Relaxed structures: R-3m Ba3P2O8(0001) on P4mm BaTiO3(100)

3 cells of Ba3P2O8(0001) on 5 of BaTiO3(100), with [1-210] along [011]; the film is strained by +1.8% and −2.3% in the plane and +0.5% along its normal. The learned potential PET-MAD placed the film on the substrate, for up to three pairs of terminations. DFT then relaxed up to 6 Å on each side of the interface, with the rest of the substrate held and the rest of the film rigid, and the same atoms of each slab alone.

The interface (52 Ba, 147 O, 18 P and 25 Ti atoms), relaxed in r2SCAN+rVV10:
242
Lattice="3.9762 4.0379 0 -11.9285 8.0758 0 0 0 53.76" pbc="T T F"
O -1.995 1.968 7.13
O -5.971 6.006 7.13
O -1.995 6.006 7.13
O -9.947 10.044 7.13
O -5.971 10.044 7.13
Ba 0.01 0.02 7.175
Ba -3.966 4.058 7.175
Ba 0.01 4.058 7.175
Ba -7.943 8.096 7.175
Ba -3.966 8.096 7.175
O -0.008 1.98 9.04
Ti -1.972 2.074 9.023
Ti 2.004 2.074 9.023
O -1.99 3.969 9.033
O 1.986 3.969 9.033
O -7.961 6.018 9.04
O -3.985 6.017 9.04
O -0.009 6.017 9.04
Ti -5.949 6.112 9.023
Ti -1.972 6.112 9.023
O -9.942 8.007 9.033
O -5.966 8.007 9.033
O -1.99 8.007 9.033
O -7.961 10.056 9.04
Ti -5.949 10.15 9.023
Ba 0.004 0.014 11.08
O -1.99 1.972 11.07
Ba -3.973 4.052 11.08
Ba 0.004 4.052 11.08
O -5.966 6.01 11.07
O -1.99 6.01 11.07
Ba -7.949 8.089 11.08
Ba -3.973 8.089 11.08
O -9.943 10.048 11.07
O -5.966 10.048 11.07
O 0 1.974 13.04
Ti -1.988 2.087 13.04
Ti 1.988 2.087 13.04
O -1.988 3.953 13.04
O 1.988 3.953 13.04
O -7.952 6.012 13.04
O -3.976 6.012 13.04
O 0 6.012 13.04
Ti -5.964 6.125 13.04
Ti -1.988 6.125 13.04
O -9.94 7.991 13.04
O -5.964 7.991 13.04
O -1.988 7.991 13.04
O -7.952 10.05 13.04
Ti -5.964 10.163 13.04
Ba 0 0.013 15.028
O -1.988 1.974 15.028
Ba -3.976 4.051 15.028
Ba 0 4.051 15.028
O -5.964 6.012 15.028
O -1.988 6.012 15.028
Ba -7.952 8.088 15.028
Ba -3.976 8.088 15.028
O -9.94 10.05 15.028
O -5.964 10.05 15.028
O 0 1.974 17.017
Ti -1.988 2.087 17.017
Ti 1.988 2.087 17.017
O -1.988 3.953 17.017
O 1.988 3.953 17.017
O -7.952 6.012 17.017
O -3.976 6.012 17.017
O 0 6.012 17.017
Ti -5.964 6.125 17.017
Ti -1.988 6.125 17.017
O -9.94 7.991 17.017
O -5.964 7.991 17.017
O -1.988 7.991 17.017
O -7.952 10.05 17.017
Ti -5.964 10.163 17.017
Ba 0 0.013 19.005
O -1.988 1.974 19.005
Ba -3.976 4.051 19.005
Ba 0 4.051 19.005
O -5.964 6.012 19.005
O -1.988 6.012 19.005
Ba -7.952 8.088 19.005
Ba -3.976 8.088 19.005
O -9.94 10.05 19.005
O -5.964 10.05 19.005
O -7.942 5.939 20.947
Ti -6.09 6.05 20.933
Ti -2.087 6.079 20.939
O 0.068 2.037 20.976
Ti -1.99 2.124 21.015
Ti 1.983 2.179 21.017
O -1.96 3.991 20.976
O 2.052 4.021 20.995
O -3.961 5.953 21.005
O 0.066 6.021 21.047
O -5.997 7.886 21.033
O -2.001 7.936 20.968
O -9.901 7.996 21.005
O -7.909 10.064 20.988
Ti -6.022 10.207 21.029
Ba 0.127 0.173 23.015
O -1.831 2.113 23.019
O 2.055 2.11 22.961
Ba -4.051 3.893 23.023
O -6.11 5.768 22.991
O -2.07 5.981 23.005
Ba -4.199 7.944 23.006
Ba -7.972 8.106 23.036
O -5.887 10.055 22.958
Ba 0.078 4.133 23.088
O -7.852 10.098 24.683
Ti -6.259 5.779 24.814
Ti -2.336 5.954 24.822
O 2.278 4.186 24.931
Ti -1.879 2.199 25.037
Ti 2.192 2.405 24.956
O -1.821 4.103 25.03
O -8.124 5.644 25.034
O -4.108 5.829 24.982
O 0.33 6.091 25.037
O -6.167 7.553 25.018
Ti -6.024 10.271 25.014
O 0.363 2.115 25.087
O -9.85 7.974 25.053
O -2.029 7.757 25.155
O -6.588 10.055 27.015
O -9.126 10.431 26.977
O -1.636 2.095 27.185
Ba -11.197 8.799 27.385
Ba -0.374 6.501 27.519
Ba -5.32 7.639 27.454
P -7.943 9.807 27.792
O 0.215 3.641 27.963
O -2.201 4.403 28.001
O -8.183 8.332 27.988
O -7.482 5.598 28.064
P -1.236 3.24 28.223
O -5.058 5.002 28.167
O -2.823 7.241 28.283
P -6.46 4.649 28.697
O -7.817 10.615 29.099
O -1.399 2.655 29.647
Ba 1.841 4.044 29.942
Ba -8.777 6.758 29.985
Ba -3.366 5.464 30.111
O -5.612 7.835 30.128
O -10.637 9.107 30.094
O -6.488 4.772 30.235
O -0.433 6.118 30.181
P -10.858 9.064 31.608
P -0.333 6.26 31.7
P -5.645 7.752 31.658
O -0.369 0.584 32.013
O -3.893 3.652 32.134
O -7.074 7.376 32.14
O 1.388 2.406 32.179
O 0.716 5.249 32.231
O -4.63 6.718 32.201
O -9.881 8.032 32.229
O -5.288 9.158 32.228
O -1.722 5.919 32.31
Ba -1.22 3.217 32.721
Ba -6.521 4.563 32.721
Ba -7.847 9.947 32.721
Ba 1.873 4.123 34.467
Ba -3.429 5.469 34.467
Ba -8.73 6.815 34.467
O -0.038 2.014 34.978
O -2.913 2.709 35.008
O -0.714 4.956 35.032
O -6.016 6.302 35.032
O -1.363 7.398 34.978
O -4.239 8.093 35.008
O -6.665 8.744 34.978
O -9.54 9.439 35.008
O -7.341 11.686 35.032
P -0.344 6.376 35.536
P -5.646 7.722 35.536
P -10.948 9.068 35.536
O 0.968 1.023 37.07
Ba -1.222 3.218 37.094
O 1.89 4.08 37.118
Ba -6.523 4.564 37.094
O -3.411 5.426 37.118
O -0.357 6.407 37.07
O -8.713 6.772 37.118
O -5.659 7.753 37.07
Ba -7.849 9.948 37.094
P 1.879 4.104 38.652
P -3.423 5.45 38.652
P -8.724 6.796 38.652
O -1.722 1.483 39.162
O 2.893 3.077 39.206
O 0.47 3.736 39.178
O -2.408 4.423 39.206
O -4.832 5.082 39.178
O -7.71 5.769 39.206
O -3.048 6.867 39.162
O -8.35 8.213 39.162
O -6.157 10.466 39.178
Ba -0.336 6.358 39.722
Ba -5.638 7.704 39.722
Ba -10.939 9.05 39.722
Ba -1.22 3.225 41.468
Ba -6.521 4.571 41.468
Ba -7.847 9.955 41.468
O 1.495 2.713 42.033
O -3.807 4.059 42.033
O 3.272 4.504 42.009
O 0.846 5.155 41.979
O -2.03 5.85 42.009
O -4.456 6.501 41.979
O -7.331 7.196 42.009
O -9.757 7.847 41.979
O -5.132 9.442 42.033
P 1.863 4.134 42.529
P -3.438 5.48 42.529
P -8.74 6.826 42.529
O -1.194 3.178 44.087
O 1.849 4.167 44.068
O -6.495 4.523 44.087
O -3.452 5.513 44.068
Ba -0.347 6.372 44.124
O -8.754 6.859 44.068
Ba -5.649 7.718 44.124
Ba -10.95 9.064 44.124
O -7.821 9.907 44.087
P -1.218 3.215 45.63
P -6.519 4.561 45.63
P -7.845 9.945 45.63
O -0.851 4.631 46.138
O -6.152 5.977 46.138
O -7.478 11.361 46.138
O -0.205 2.208 46.209
O -2.625 2.854 46.157
O -1.53 7.592 46.209
O -3.95 8.238 46.157
O -6.832 8.938 46.209
O -9.252 9.584 46.157
Ba 1.86 4.139 46.602
Ba -3.442 5.485 46.602
Ba -8.743 6.831 46.602

The strained slab of R-3m Ba3P2O8(0001) alone (27 Ba, 72 O and 18 P atoms), relaxed in r2SCAN+rVV10:
117
Lattice="3.9762 4.0379 0 -11.9285 8.0758 0 0 0 33.6" pbc="T T F"
Ba -0.317 6.315 7.299
Ba -5.619 7.661 7.299
Ba -10.92 9.008 7.299
O 0.191 3.565 7.717
O -2.231 4.212 7.661
O -5.111 4.91 7.716
O -7.532 5.558 7.661
O -6.436 10.294 7.715
O -8.858 10.941 7.661
O -1.584 1.789 7.752
O -2.91 7.173 7.753
O -8.212 8.519 7.753
P -1.217 3.209 8.249
P -6.518 4.555 8.249
P -7.843 9.939 8.249
O -1.239 3.264 9.791
Ba 1.887 4.077 9.769
O -6.539 4.612 9.791
Ba -3.416 5.422 9.768
O -0.312 6.301 9.825
Ba -8.718 6.768 9.768
O -5.612 7.648 9.825
O -10.915 8.993 9.825
O -7.864 9.995 9.791
P -0.325 6.328 11.367
P -5.626 7.675 11.367
P -10.928 9.021 11.367
O -0.41 0.574 11.884
O 1.376 2.363 11.866
O -3.925 3.708 11.866
O 0.699 5.308 11.912
O -1.735 5.958 11.884
O -4.603 6.654 11.912
O -7.037 7.304 11.883
O -9.904 8 11.912
O -5.251 9.092 11.867
Ba -1.219 3.213 12.425
Ba -6.521 4.559 12.425
Ba -7.846 9.943 12.425
Ba 1.873 4.118 14.17
Ba -3.428 5.464 14.17
Ba -8.73 6.81 14.17
O -0.037 2.01 14.681
O -2.913 2.705 14.712
O -0.714 4.952 14.735
O -6.015 6.298 14.735
O -1.363 7.394 14.681
O -4.238 8.089 14.712
O -6.664 8.74 14.681
O -9.54 9.434 14.712
O -7.341 11.681 14.735
P -0.344 6.372 15.24
P -5.645 7.718 15.24
P -10.947 9.064 15.24
O 0.969 1.019 16.774
Ba -1.221 3.214 16.797
O 1.891 4.076 16.821
Ba -6.523 4.56 16.797
O -3.41 5.422 16.821
O -0.356 6.403 16.774
O -8.712 6.768 16.821
O -5.658 7.749 16.774
Ba -7.848 9.944 16.797
P 1.879 4.1 18.355
P -3.422 5.446 18.355
P -8.724 6.792 18.355
O -1.722 1.479 18.865
O 2.894 3.072 18.91
O 0.471 3.731 18.882
O -2.407 4.418 18.91
O -4.831 5.077 18.882
O -7.709 5.764 18.91
O -3.047 6.863 18.865
O -8.349 8.209 18.865
O -6.156 10.461 18.882
Ba -0.335 6.354 19.425
Ba -5.637 7.7 19.425
Ba -10.939 9.046 19.425
Ba -1.219 3.221 21.171
Ba -6.521 4.567 21.171
Ba -7.846 9.951 21.171
O 1.495 2.708 21.736
O -3.806 4.054 21.736
O 3.273 4.499 21.713
O 0.846 5.15 21.682
O -2.029 5.845 21.713
O -4.455 6.496 21.682
O -7.33 7.191 21.713
O -9.757 7.842 21.682
O -5.132 9.438 21.736
P 1.864 4.13 22.232
P -3.437 5.476 22.232
P -8.739 6.821 22.232
O -1.193 3.173 23.791
O 1.85 4.163 23.772
O -6.495 4.519 23.791
O -3.452 5.509 23.772
Ba -0.346 6.367 23.827
O -8.753 6.855 23.772
Ba -5.648 7.713 23.827
Ba -10.95 9.059 23.827
O -7.82 9.903 23.791
P -1.217 3.211 25.333
P -6.519 4.557 25.333
P -7.844 9.941 25.333
O -0.85 4.627 25.841
O -6.152 5.973 25.841
O -7.477 11.357 25.841
O -0.204 2.204 25.913
O -2.624 2.849 25.86
O -1.53 7.588 25.913
O -3.95 8.233 25.86
O -6.831 8.934 25.913
O -9.251 9.579 25.86
Ba 1.86 4.135 26.305
Ba -3.441 5.481 26.305
Ba -8.743 6.827 26.305

The interface (52 Ba, 147 O, 18 P and 25 Ti atoms), relaxed in r2SCAN+rVV10:
242
Lattice="3.9762 4.0379 0 -11.9285 8.0758 0 0 0 53.76" pbc="T T F"
O 0.096 1.929 7.117
O -1.941 3.887 7.138
O 2.035 3.887 7.138
O -7.856 5.967 7.117
O -3.88 5.967 7.117
O 0.096 5.967 7.117
O -9.893 7.925 7.138
O -5.917 7.925 7.138
O -1.941 7.925 7.138
O -7.856 10.005 7.117
Ti -2.064 2.096 7.249
Ti 1.912 2.096 7.249
Ti -6.04 6.134 7.249
Ti -2.064 6.134 7.249
Ti -6.04 10.172 7.249
Ba -3.995 4.047 9.049
Ba -0.019 4.047 9.049
Ba 3.957 4.047 9.049
Ba -7.971 8.085 9.049
Ba -3.995 8.085 9.049
O -1.965 1.966 9.129
O -5.942 6.004 9.129
O -1.965 6.004 9.129
O -9.918 10.042 9.129
O -5.942 10.042 9.129
O 0.048 1.962 11.116
Ti -2.057 2.101 11.134
Ti 1.919 2.101 11.134
O -1.969 3.935 11.119
O 2.007 3.935 11.119
O -7.904 6 11.116
O -3.928 6 11.116
O 0.048 6 11.116
Ti -6.033 6.139 11.134
Ti -2.057 6.139 11.134
O -9.921 7.973 11.119
O -5.945 7.973 11.119
O -1.969 7.973 11.119
O -7.904 10.038 11.116
Ti -6.033 10.177 11.134
Ba 0 0.013 13.102
O -1.988 1.974 13.102
Ba -3.976 4.051 13.102
Ba 0 4.051 13.102
O -5.964 6.012 13.102
O -1.988 6.012 13.102
Ba -7.952 8.088 13.102
Ba -3.976 8.088 13.102
O -9.94 10.05 13.102
O -5.964 10.05 13.102
O 0 1.974 15.09
Ti -1.988 2.087 15.09
Ti 1.988 2.087 15.09
O -1.988 3.953 15.09
O 1.988 3.953 15.09
O -7.952 6.012 15.09
O -3.976 6.012 15.09
O 0 6.012 15.09
Ti -5.964 6.125 15.09
Ti -1.988 6.125 15.09
O -9.94 7.991 15.09
O -5.964 7.991 15.09
O -1.988 7.991 15.09
O -7.952 10.05 15.09
Ti -5.964 10.163 15.09
Ba 0 0.013 17.078
O -1.988 1.974 17.078
Ba -3.976 4.051 17.078
Ba 0 4.051 17.078
O -5.964 6.012 17.078
O -1.988 6.012 17.078
Ba -7.952 8.088 17.078
Ba -3.976 8.088 17.078
O -9.94 10.05 17.078
O -5.964 10.05 17.078
O 0 1.974 19.066
Ti -1.988 2.087 19.066
Ti 1.988 2.087 19.066
O -1.988 3.953 19.066
O 1.988 3.953 19.066
O -7.952 6.012 19.066
O -3.976 6.012 19.066
O 0 6.012 19.066
Ti -5.964 6.125 19.066
Ti -1.988 6.125 19.066
O -9.94 7.991 19.066
O -5.964 7.991 19.066
O -1.988 7.991 19.066
O -7.952 10.05 19.066
Ti -5.964 10.163 19.066
Ba 0.027 0.04 21.029
O -1.99 1.97 21.025
Ba -4.023 4.01 21.022
Ba -0.021 4.027 21.025
O -5.969 6.003 21.023
Ba -7.927 8.125 21.039
Ba -3.995 8.086 21.026
O -2.014 5.969 21.053
O -9.896 10.067 21.053
O -5.95 10.09 21.065
O 2.04 4.026 22.98
O -4.028 5.941 23.033
O -7.943 5.996 22.998
Ti -2.139 5.991 23.042
Ti -2.07 2.002 23.087
O 0.085 2.024 23.079
Ti 2.014 2.179 23.081
O -2.041 3.924 23.059
O -0.026 5.947 23.085
Ti -6.043 6.132 23.1
O -2.054 7.89 23.077
O -5.969 8.008 23.105
O -9.831 8.086 23.116
O -7.856 10.153 23.117
Ti -5.893 10.25 23.092
O -1.982 1.864 24.94
Ba -4.197 3.836 24.887
O -6.022 5.956 24.944
Ba -3.995 7.987 24.946
O 2.079 2.199 25.018
Ba -0.16 4.008 24.964
O -2.15 5.861 25.022
Ba -11.737 8.24 24.955
Ba -7.834 8.385 25.045
O -5.784 10.143 25.035
Ba 2.132 3.597 27.603
Ba -8.56 6.257 27.604
Ba -2.971 5.2 27.651
O 0.251 1.542 27.912
O -0.955 7.07 27.938
O -6.456 8.211 27.886
O -0.323 4.637 27.989
O -4.02 7.651 27.977
O -9.274 8.896 28.011
O -2.527 2.38 28.123
O -7.137 11.229 28.073
O -5.731 5.818 28.172
P -10.695 8.608 28.548
P 0.029 6.051 28.557
P -5.423 7.267 28.55
Ba -0.857 2.841 30.091
O -0.123 6.027 30.093
O -5.415 7.474 30.078
Ba -2.255 8.154 30.101
O -10.723 8.713 30.083
Ba -7.6 9.443 30.091
O 2.116 3.634 30.162
O -3.126 5.076 30.19
O -8.445 6.407 30.169
P 2.156 3.696 31.698
P -3.142 5.056 31.725
P -8.461 6.39 31.705
O -1.433 1.083 32.167
O -2.119 4.024 32.248
O -4.557 4.675 32.226
O -7.431 5.365 32.234
O -8.088 7.801 32.231
O -5.895 10.045 32.215
O -8.742 10.754 32.234
O 0.755 3.336 32.255
O -2.77 6.466 32.25
Ba -0.067 5.968 32.757
Ba -5.368 7.314 32.757
Ba -10.67 8.66 32.757
Ba -0.95 2.835 34.503
Ba -2.276 8.219 34.503
Ba -7.577 9.565 34.503
O 3.541 4.113 35.045
O 1.115 4.764 35.014
O -1.76 5.459 35.045
O -4.186 6.111 35.014
O -7.062 6.805 35.045
O -9.488 7.457 35.014
O 1.764 2.322 35.068
O -3.537 3.668 35.068
O -4.863 9.052 35.068
P 2.134 3.743 35.572
P -3.168 5.089 35.572
P -8.469 6.435 35.572
O 2.121 3.774 37.106
O -3.18 5.12 37.106
Ba -0.069 5.968 37.13
O -8.482 6.465 37.106
Ba -5.37 7.314 37.13
Ba -10.672 8.66 37.13
O -0.933 2.792 37.154
O -2.258 8.176 37.154
O -7.56 9.522 37.154
P -0.944 2.816 38.688
P -2.27 8.2 38.688
P -7.571 9.546 38.688
O 0.07 1.789 39.242
O -2.353 2.448 39.215
O -0.569 4.234 39.198
O -5.871 5.58 39.198
O -1.255 7.173 39.242
O -3.679 7.832 39.215
O -6.557 8.519 39.242
O -8.98 9.178 39.215
O -7.196 10.963 39.198
Ba 2.142 3.724 39.758
Ba -3.159 5.07 39.758
Ba -8.461 6.416 39.758
Ba -0.067 5.976 41.504
Ba -5.368 7.322 41.504
Ba -10.67 8.668 41.504
O 0.449 3.216 42.045
O -1.977 3.867 42.015
O -4.853 4.562 42.045
O -7.279 5.213 42.015
O -6.178 9.946 42.045
O -8.604 10.597 42.015
O -1.328 1.425 42.069
O -2.654 6.809 42.069
O -7.955 8.155 42.069
P -0.959 2.846 42.565
P -2.285 8.23 42.565
P -7.586 9.576 42.565
O -0.974 2.879 44.105
O -0.041 5.928 44.123
O -5.342 7.274 44.123
O -2.299 8.263 44.105
O -10.644 8.62 44.123
O -7.601 9.609 44.105
Ba 2.131 3.738 44.16
Ba -3.17 5.084 44.16
Ba -8.472 6.43 44.16
P -0.065 5.965 45.666
P -5.366 7.311 45.666
P -10.668 8.657 45.666
O -0.147 0.22 46.193
O 1.628 1.998 46.174
O -3.674 3.344 46.174
O 0.948 4.959 46.245
O -1.472 5.604 46.193
O -4.354 6.305 46.245
O -6.774 6.95 46.193
O -9.655 7.651 46.245
O -4.999 8.727 46.174
Ba -0.963 2.852 46.638
Ba -2.289 8.236 46.638
Ba -7.59 9.582 46.638
